Relaxed point defects in Y6Pd16Ga7 (Fm-3m)

Each is one defect in a periodic cell, named by the atoms that it adds and removes. Nearby atoms may have rearranged, and its site needn't be the most stable one. Unless it was free, the lattice is the bulk crystal's, which may come from another functional.

One interstitial C atom (CGa14Pd32Y12), relaxed in r2SCAN with the lattice free:
59
Lattice="-6.3064 0 6.3064 6.3064 0 6.3064 0 12.583 0" pbc="T T T"
Pd 1.468 4.758 1.493
Pd 1.468 7.717 1.493
Pd 2.053 2.026 2.079
Pd 2.053 10.448 2.079
Y -0.029 12.529 2.683
Ga -0.029 3.111 3.145
Ga 3.125 6.237 3.15
Ga -0.029 9.364 3.145
Ga 3.125 12.529 3.15
Y -0.029 6.237 3.805
Pd 4.196 2.026 4.221
Pd -2.151 4.113 4.181
Pd 2.094 4.113 4.181
Pd -2.151 8.361 4.181
Pd 2.094 8.361 4.181
Pd 4.196 10.448 4.221
Pd -1.525 1.439 4.806
Pd 1.468 1.439 4.806
Pd 4.782 4.758 4.807
Pd 4.782 7.717 4.807
Pd -1.525 11.035 4.806
Pd 1.468 11.035 4.806
Y 6.278 2.648 6.303
Ga -3.187 3.111 6.303
Ga 3.13 3.111 6.303
Y -0.029 3.735 6.303
Y -2.527 6.237 6.303
C -0.029 6.237 6.303
Y 2.47 6.237 6.303
Ga 6.278 6.237 6.303
Y -0.029 8.74 6.303
Ga -3.187 9.364 6.303
Ga 3.13 9.364 6.303
Y 6.278 9.827 6.303
Y -3.648 12.529 6.303
Ga -0.029 12.529 6.303
Y 3.591 12.529 6.303
Pd -1.525 1.439 7.8
Pd 1.468 1.439 7.8
Pd 4.782 4.758 7.799
Pd 4.782 7.717 7.799
Pd -1.525 11.035 7.8
Pd 1.468 11.035 7.8
Pd 4.196 2.026 8.385
Pd -2.151 4.113 8.425
Pd 2.094 4.113 8.425
Pd -2.151 8.361 8.425
Pd 2.094 8.361 8.425
Pd 4.196 10.448 8.385
Y -0.029 6.237 8.801
Ga -0.029 3.111 9.461
Ga 3.125 6.237 9.456
Ga -0.029 9.364 9.461
Ga 3.125 12.529 9.456
Y -0.029 12.529 9.923
Pd 2.053 2.026 10.527
Pd 2.053 10.448 10.527
Pd 1.468 4.758 11.113
Pd 1.468 7.717 11.113
